Relaxed surfaces of BeHg3Te4 (I-42m)

Miller indices refer to the conventional cell with roughly a = 6.3 Å, c = 12.6 Å. A slab's termination, or an adsorbate's site, needn't be the most stable one. Unless it was free, the lattice is the bulk crystal's, which may come from another functional.

A (001) slab (3 Be, 9 Hg and 12 Te atoms), relaxed in r2SCAN+rVV10:
24
Lattice="6.2997 0 0 0 6.2997 0 0 0 33.0312" pbc="T T F"
Hg 0 3.15 8.429
Te 4.65 1.13 8.719
Te 1.65 5.17 8.719
Be 0 0 10.229
Hg 3.15 3.15 10.229
Te 1.366 1.453 11.685
Te 4.934 4.847 11.685
Hg 3.15 0 13.289
Hg 0 3.15 13.476
Te 4.534 1.712 15.087
Te 1.766 4.588 15.087
Hg 0 0 16.516
Be 3.15 3.15 16.516
Te 1.766 1.712 17.944
Te 4.534 4.588 17.944
Hg 0 3.15 19.555
Hg 3.15 0 19.742
Te 4.934 1.453 21.346
Te 1.366 4.847 21.346
Be 0 0 22.803
Hg 3.15 3.15 22.802
Te 1.65 1.13 24.312
Te 4.65 5.17 24.312
Hg 0 3.15 24.603

A (001) slab (3 Be, 9 Hg and 12 Te atoms), relaxed in r2SCAN+rVV10 with the first 12 atoms held:
24
Lattice="6.2997 0 0 0 6.2997 0 0 0 31.6053" pbc="T T F"
Te 4.56 1.739 11.961
Te 1.739 4.56 11.961
Hg 0 0 13.387
Be 3.15 3.15 13.387
Te 1.739 1.739 14.813
Te 4.56 4.56 14.813
Hg 3.15 0 16.516
Hg 0 3.15 16.516
Te 4.889 1.411 18.218
Te 1.411 4.889 18.218
Be 0 0 19.644
Hg 3.15 3.15 19.644
Hg 3.15 3.15 5.331
Be 0 0 8.51
Te 1.584 1.584 8.457
Te 4.716 4.716 8.457
Hg 3.15 0 10.25
Hg 0 3.15 10.25
Te 1.39 1.39 21.065
Te 4.91 4.91 21.065
Hg 3.15 0 22.783
Hg 0 3.15 22.783
Te 4.133 2.167 24.409
Te 2.167 4.133 24.409

A (102) slab (5 Be, 15 Hg and 20 Te atoms), relaxed in r2SCAN+rVV10:
40
Lattice="6.2997 0 0 0 17.7581 0 0 0 23.5668" pbc="T T F"
Te 1.576 4.476 6.911
Te 1.626 9.222 7.14
Te 1.736 13.049 7.142
Te 1.258 17.74 7.376
Hg 2.753 6.805 7.822
Hg 2.842 2.208 7.906
Hg 2.769 15.492 7.902
Be 2.828 11.105 7.966
Hg 0.264 4.479 9.373
Hg 0.124 8.868 9.51
Te 4.664 11.124 9.451
Hg 0.164 13.328 9.45
Be 0.095 17.75 9.506
Te 5.051 2.053 9.569
Te 4.983 15.736 9.562
Te 4.714 6.619 9.775
Te 1.474 0.006 11.576
Hg 3.213 2.219 11.698
Te 1.824 4.665 11.752
Be 3.307 6.644 11.783
Te 1.824 8.623 11.815
Hg 3.228 15.523 11.783
Hg 3.213 11.069 11.869
Te 1.474 13.282 11.99
Te 4.714 6.669 13.792
Te 5.051 11.235 13.997
Te 4.983 15.311 14.005
Te 4.664 2.164 14.116
Hg 0.124 4.42 14.056
Be 0.095 13.297 14.061
Hg 0.164 17.718 14.117
Hg 0.264 8.81 14.194
Be 2.828 2.183 15.601
Hg 2.753 6.483 15.745
Hg 2.842 11.08 15.661
Hg 2.769 15.554 15.665
Te 1.258 13.307 16.19
Te 1.736 0.239 16.425
Te 1.626 4.066 16.427
Te 1.576 8.813 16.656

A (110) slab (3 Be, 9 Hg and 12 Te atoms), relaxed in r2SCAN+rVV10 with the first 8 atoms held:
24
Lattice="7.6808 0 0 -2.5137 7.2578 0 0 0 25.629" pbc="T T F"
Hg 0 0 11.585
Te 0.265 2.831 11.585
Be 2.584 3.629 11.585
Te 2.579 6.081 11.585
Te 3.745 2.802 13.579
Hg 3.84 0 13.812
Hg -1.257 3.629 13.812
Te -1.352 6.431 14.044
Te -0.087 2.471 6.889
Te 2.804 6.531 6.889
Hg 2.201 3.901 7.641
Be 7.376 0.217 7.693
Hg -1.188 3.546 9.241
Te -1.301 6.395 9.162
Hg 1.427 7.22 9.241
Te 3.8 2.763 9.657
Te 0.056 2.45 16.013
Te 2.87 6.403 16.013
Hg 2.721 3.531 16.132
Be -2.497 7.246 16.093
Hg 3.522 0.278 17.686
Hg 6.057 3.839 17.686
Te -1.513 6.546 18.199
Te 3.68 2.848 18.672

A (101) slab (6 Be, 18 Hg and 24 Te atoms), relaxed in r2SCAN+rVV10:
48
Lattice="6.2997 0 0 0 14.0104 0 0 0 31.1409" pbc="T T F"
Te 0.98 10.64 7.677
Te 4.302 3.328 7.898
Hg 0.04 4.947 8.311
Hg 3.034 9.616 8.892
Te 4.745 12.955 9.047
Hg 5.969 1.36 9.175
Te 2.098 6.283 9.293
Be 0.04 11.249 9.799
Be 3.189 4.163 9.938
Te 5.04 9.244 10.628
Te 1.786 2.269 10.683
Hg 3.287 13.859 11.208
Hg 0.183 6.779 11.337
Te 1.415 11.838 11.783
Te 4.63 4.741 11.861
Hg 3.217 9.835 12.705
Hg 0.029 2.674 12.923
Te 4.541 0.638 13.646
Te 1.429 7.779 13.654
Hg 3.165 5.639 14.107
Hg 0.016 12.485 14.115
Te 1.814 3.3 14.996
Te 4.868 10.246 14.993
Be 3.157 1.331 15.555
Be 0.007 8.354 15.586
Te 4.964 6.385 16.145
Te 1.718 13.449 16.148
Hg 0.015 4.045 17.034
Hg 3.166 11.21 17.026
Te 4.579 1.906 17.487
Te 1.391 9.047 17.495
Hg 3.179 7.011 18.218
Hg 0.067 13.86 18.436
Te 1.48 4.944 19.28
Te 4.565 11.857 19.358
Hg 3.333 2.906 19.804
Hg 0.137 9.836 19.933
Te 1.891 0.441 20.513
Te 4.935 7.416 20.458
Be 0.039 5.522 21.203
Be 3.19 12.446 21.342
Te 5.248 3.402 21.848
Hg 2.819 8.325 21.966
Te 1.595 10.74 22.094
Hg 6.184 0.069 22.249
Hg 3.189 4.737 22.83
Te 1.153 6.357 23.243
Te 4.13 13.055 23.464
